Relaxed structures: Cmcm DyCl3(021) on Fm-3m CeO2(111)

1 cell of DyCl3(021) on 3 of CeO2(111), with [100] along [10-1]; the film is strained by +1.5% and −3.4% in the plane and +1.6% along its normal. The learned potential PET-MAD placed the film on the substrate, for up to three pairs of terminations. DFT then relaxed up to 6 Å on each side of the interface, with the rest of the substrate held and the rest of the film rigid, and the same atoms of each slab alone.

The strained slab of Cmcm DyCl3(021) alone (24 Cl and 8 Dy atoms), relaxed in r2SCAN+rVV10:
32
Lattice="3.8341 0 0 -1.917 9.9612 0 0 0 33.6" pbc="T T F"
Cl -0.022 1.383 6.6
Cl 1.897 8.51 8.092
Dy 1.896 0.536 8.322
Cl -0.02 5.918 9.087
Cl -0.021 1.692 9.813
Dy 1.897 6.984 10.573
Cl -0.02 9.007 10.719
Cl 1.897 4.236 11.26
Cl -0.02 6.514 12.538
Cl 1.897 1.727 13.049
Dy -0.02 3.722 13.204
Cl 1.897 9.15 14.008
Cl 1.897 4.785 14.704
Dy 1.897 0.252 15.508
Cl -0.02 2.247 15.663
Cl -0.021 7.46 16.159
Cl 1.897 9.733 17.471
Cl -0.02 4.984 17.966
Dy 1.897 6.979 18.122
Cl 1.897 2.446 18.925
Cl -0.021 8.042 19.622
Dy -0.02 3.509 20.425
Cl 1.897 5.505 20.581
Cl -0.021 0.756 21.076
Cl 1.896 3.021 22.383
Cl 1.898 8.21 22.892
Dy 1.898 0.266 23.055
Cl -0.02 5.554 23.804
Cl -0.019 1.324 24.541
Dy 1.895 6.692 25.299
Cl -0.019 8.68 25.545
Cl -0.021 5.83 27.023

The interface (18 Ce, 24 Cl, 8 Dy and 36 O atoms), relaxed in r2SCAN+rVV10:
86
Lattice="3.8341 0 0 -1.917 9.9612 0 0 0 53.76" pbc="T T F"
O 0.004 0.002 7.22
O 1.921 3.322 7.22
O 0.004 6.642 7.22
Ce 1.919 1.106 7.975
Ce 0.002 4.427 7.975
Ce 1.919 7.747 7.975
O 0.002 2.215 8.774
O 1.919 5.535 8.774
O 0.002 8.855 8.774
O 1.918 1.107 10.295
O 0.001 4.428 10.295
O 1.918 7.748 10.295
Ce -0.002 2.216 11.091
Ce 1.915 5.536 11.091
Ce -0.002 8.856 11.091
O 0 0 11.865
O 1.917 3.32 11.865
O 0 6.641 11.865
O 0 2.214 13.428
O 1.917 5.534 13.428
O 0 8.854 13.428
Ce 0 0 14.21
Ce 1.917 3.32 14.21
Ce 0 6.641 14.21
O 1.917 1.107 14.993
O 0 4.427 14.993
O 1.917 7.748 14.993
O 0 0 16.558
O 1.917 3.32 16.558
O 0 6.641 16.558
Ce 1.917 1.107 17.341
Ce 0 4.427 17.341
Ce 1.917 7.748 17.341
O 0 2.214 18.123
O 1.917 5.534 18.123
O 0 8.854 18.123
O 1.916 1.117 19.674
O 0 4.441 19.692
O 1.919 7.727 19.707
Ce 0 8.862 20.443
Ce -0.001 2.241 20.472
Ce 1.92 5.5 20.506
O -0.002 0.037 21.218
O 1.917 3.337 21.265
O 0.005 6.589 21.329
O -0.005 8.838 22.691
O -0.001 2.28 22.808
O 1.925 5.48 22.923
Ce -0.002 0.028 23.496
Ce 0.006 6.71 23.575
Ce 1.92 3.25 23.73
O 1.908 7.886 24.134
O 1.914 1.044 24.22
O 0.024 4.154 24.76
Cl 1.952 6.011 26.071
Cl 1.948 2.557 26.796
Dy 0.032 4.452 27.073
Cl 0.038 7.213 28.231
Cl 1.953 4.722 29.147
Cl 0.042 9.555 30.088
Dy 1.957 7.515 30.185
Cl 0.041 2.134 31.02
Cl 0.04 6.358 31.594
Dy 1.958 1.045 32.505
Cl 1.958 9.011 32.66
Cl 1.958 3.798 33.156
Cl 0.041 1.525 34.468
Cl 1.958 6.274 34.963
Dy 0.041 4.279 35.119
Cl 0.041 8.812 35.923
Cl 1.958 3.216 36.619
Dy 1.958 7.749 37.422
Cl 0.041 5.753 37.578
Cl 0.041 0.541 38.074
Cl 0.041 8.229 39.385
Cl 0.041 3.017 39.881
Dy 1.958 1.022 40.036
Cl 1.957 5.596 40.81
Cl -1.877 9.94 41.541
Dy 0.039 4.561 42.322
Cl 1.958 2.557 42.498
Cl 0.04 7.333 42.94
Cl 1.957 5.053 44.302
Dy 1.957 7.886 44.863
Cl 0.043 9.807 44.992
Cl 0.039 6.927 46.482

The strained slab of Cmcm DyCl3(021) alone (24 Cl and 8 Dy atoms), relaxed in r2SCAN+rVV10:
32
Lattice="3.8341 0 0 -1.917 9.9612 0 0 0 33.6" pbc="T T F"
Cl 1.964 5.129 6.588
Cl 1.967 2.249 8.078
Dy 0.047 4.172 8.205
Cl 0.048 7.002 8.769
Cl 1.965 4.717 10.131
Cl 0.048 9.495 10.576
Dy 1.964 7.494 10.748
Cl 0.047 2.113 11.531
Cl 0.048 6.457 12.26
Dy 1.965 1.07 13.035
Cl 1.965 9.036 13.19
Cl 1.964 3.823 13.686
Cl 0.048 1.55 14.998
Cl 1.965 6.299 15.493
Dy 0.047 4.304 15.649
Cl 0.048 8.837 16.452
Cl 1.964 3.241 17.149
Dy 1.965 7.774 17.952
Cl 0.048 5.779 18.108
Cl 0.047 0.566 18.603
Cl 0.047 8.254 19.915
Cl 0.047 3.042 20.411
Dy 1.964 1.047 20.566
Cl 1.964 5.621 21.339
Cl 0.047 0.004 22.071
Dy 0.046 4.586 22.851
Cl 1.965 2.582 23.028
Cl 0.047 7.359 23.469
Cl 1.963 5.079 24.832
Dy 1.963 7.911 25.393
Cl 0.049 9.832 25.521
Cl 0.046 6.953 27.012
